Relaxed crystal structures

Rh2TiSn (Fm-3m), relaxed in r2SCAN:
{"group": "Fm-3m", "cell": {"a": 6.309}, "sites": [["Rh", "8c", 0.25, 0.25, 0.25], ["Ti", "4a", 0, 0, 0], ["Sn", "4b", 0.5, 0.5, 0.5]]}

Rh2HfSn (I4/mmm), relaxed in r2SCAN:
{"group": "I4/mmm", "cell": {"a": 4.247, "c": 7.399}, "sites": [["Rh", "4d", 0, 0.5, 0.25], ["Hf", "2a", 0, 0, 0], ["Sn", "2b", 0, 0, 0.5]]}

Rh2TiSn (I4/mmm), relaxed in r2SCAN:
{"group": "I4/mmm", "cell": {"a": 4.12, "c": 7.311}, "sites": [["Rh", "4d", 0, 0.5, 0.25], ["Ti", "2a", 0, 0, 0], ["Sn", "2b", 0, 0, 0.5]]}

Rh5Pd3Sn2 (R-3m), relaxed in r2SCAN:
{"group": "R-3m", "cell": {"a": 5.55, "c": 34.158}, "sites": [["Rh", "3a", 0, 0, 0], ["Rh", "9e", 0.5, 0, 0], ["Rh", "18h", 0.5019, 0.4981, 0.3968], ["Pd", "18h", 0.5006, 0.4994, 0.2009], ["Sn", "6c", 0, 0, 0.202], ["Sn", "6c", 0, 0, 0.3987]]}

Rh6Pt3Sn (R-3m), relaxed in r2SCAN:
{"group": "R-3m", "cell": {"a": 5.496, "c": 33.914}, "sites": [["Rh", "3a", 0, 0, 0], ["Rh", "9e", 0.5, 0, 0], ["Rh", "18h", 0.501, 0.499, 0.3967], ["Rh", "6c", 0, 0, 0.3956], ["Pt", "18h", 0.4991, 0.5009, 0.2027], ["Sn", "6c", 0, 0, 0.2016]]}

RhSn (P6/mmm), relaxed in r2SCAN:
{"group": "P6/mmm", "cell": {"a": 5.583, "c": 4.311}, "sites": [["Rh", "3f", 0.5, 0, 0], ["Sn", "1a", 0, 0, 0], ["Sn", "2d", "1/3", "2/3", 0.5]]}

Rh3SnGe2 (P6/mmm), relaxed in LDA:
{"group": "P6/mmm", "cell": {"a": 5.447, "c": 3.867}, "sites": [["Rh", "3f", 0.5, 0, 0], ["Sn", "1a", 0, 0, 0], ["Ge", "2d", "1/3", "2/3", 0.5]]}

Rh15Pt9Sn4 (R-3m), relaxed in r2SCAN:
{"group": "R-3m", "cell": {"a": 5.527, "c": 47.706}, "sites": [["Rh", "3a", 0, 0, 0], ["Pt", "9e", 0.5, 0, 0], ["Pt", "18h", 0.4989, 0.5011, 0.1411], ["Sn", "6c", 0, 0, 0.1416], ["Rh", "18h", 0.5006, 0.4994, 0.2857], ["Sn", "6c", 0, 0, 0.2853], ["Rh", "18h", 0.5007, 0.4993, 0.4269], ["Rh", "6c", 0, 0, 0.4255]]}

Rh15Pt9Sn4 (C2/m), relaxed in r2SCAN:
{"group": "C2/m", "cell": {"a": 9.572, "b": 5.535, "c": 16.182, "beta": 101.11}, "sites": [["Rh", "2a", 0, 0, 0], ["Pt", "2b", 0, 0.5, 0], ["Pt", "4e", 0.25, 0.25, 0], ["Sn", "4i", 0.7139, 0, 0.1454], ["Rh", "4i", 0.2119, 0, 0.1403], ["Rh", "8j", 0.4638, 0.2488, 0.1438], ["Rh", "4i", 0.4239, 0, 0.2783], ["Rh", "4i", 0.9277, 0, 0.2794], ["Rh", "8j", 0.6747, 0.2589, 0.2814], ["Sn", "4i", 0.6409, 0, 0.4236], ["Pt", "4i", 0.143, 0, 0.4272], ["Pt", "8j", 0.3923, 0.2515, 0.4228]]}

Rh3Sn (P63/mmc), relaxed in r2SCAN:
{"group": "P6_3/mmc", "cell": {"a": 5.594, "c": 4.461}, "sites": [["Rh", "6h", 0.8372, 0.6744, 0.25], ["Sn", "2c", "1/3", "2/3", 0.25]]}

Rh2PtSn (R-3m), relaxed in r2SCAN:
{"group": "R-3m", "cell": {"a": 5.633, "c": 40.669}, "sites": [["Rh", "18h", 0.5035, 0.4965, 0.3067], ["Rh", "18h", 0.5062, 0.4938, 0.4151], ["Pt", "18h", 0.5003, 0.4997, 0.195], ["Sn", "6c", 0, 0, 0.3051], ["Sn", "6c", 0, 0, 0.4146], ["Sn", "6c", 0, 0, 0.198]]}

Rh14Pt11Sn3 (C2/m), relaxed in r2SCAN:
{"group": "C2/m", "cell": {"a": 9.559, "b": 5.535, "c": 16.177, "beta": 101.58}, "sites": [["Sn", "2a", 0, 0, 0], ["Pt", "2b", 0, 0.5, 0], ["Rh", "4e", 0.25, 0.25, 0], ["Rh", "4i", 0.7132, 0, 0.1391], ["Rh", "4i", 0.2152, 0, 0.1438], ["Pt", "8j", 0.4626, 0.2491, 0.1441], ["Rh", "4i", 0.4258, 0, 0.2818], ["Rh", "4i", 0.9244, 0, 0.2809], ["Rh", "8j", 0.6782, 0.2475, 0.28], ["Sn", "4i", 0.1418, 0, 0.4231], ["Pt", "4i", 0.6412, 0, 0.4243], ["Pt", "8j", 0.3921, 0.2493, 0.4239]]}

Rh7Pt3Sn2 (P-3m1), relaxed in r2SCAN:
{"group": "P-3m1", "cell": {"a": 5.537, "c": 13.619}, "sites": [["Rh", "6i", 0.8362, 0.1638, 0.085], ["Rh", "6i", 0.4999, 0.5001, 0.2438], ["Rh", "2c", 0, 0, 0.2422], ["Pt", "6i", 0.1658, 0.8342, 0.4111], ["Sn", "2d", "1/3", "2/3", 0.0803], ["Sn", "2d", "1/3", "2/3", 0.5894]]}

Rh15Pt8Sn5 (R-3m), relaxed in r2SCAN:
{"group": "R-3m", "cell": {"a": 5.544, "c": 47.802}, "sites": [["Sn", "3a", 0, 0, 0], ["Rh", "9e", 0.5, 0, 0], ["Pt", "18h", 0.5003, 0.4997, 0.1419], ["Sn", "6c", 0, 0, 0.1399], ["Rh", "18h", 0.5, 0.5, 0.2865], ["Pt", "6c", 0, 0, 0.2879], ["Rh", "18h", 0.498, 0.502, 0.4261], ["Sn", "6c", 0, 0, 0.4265]]}
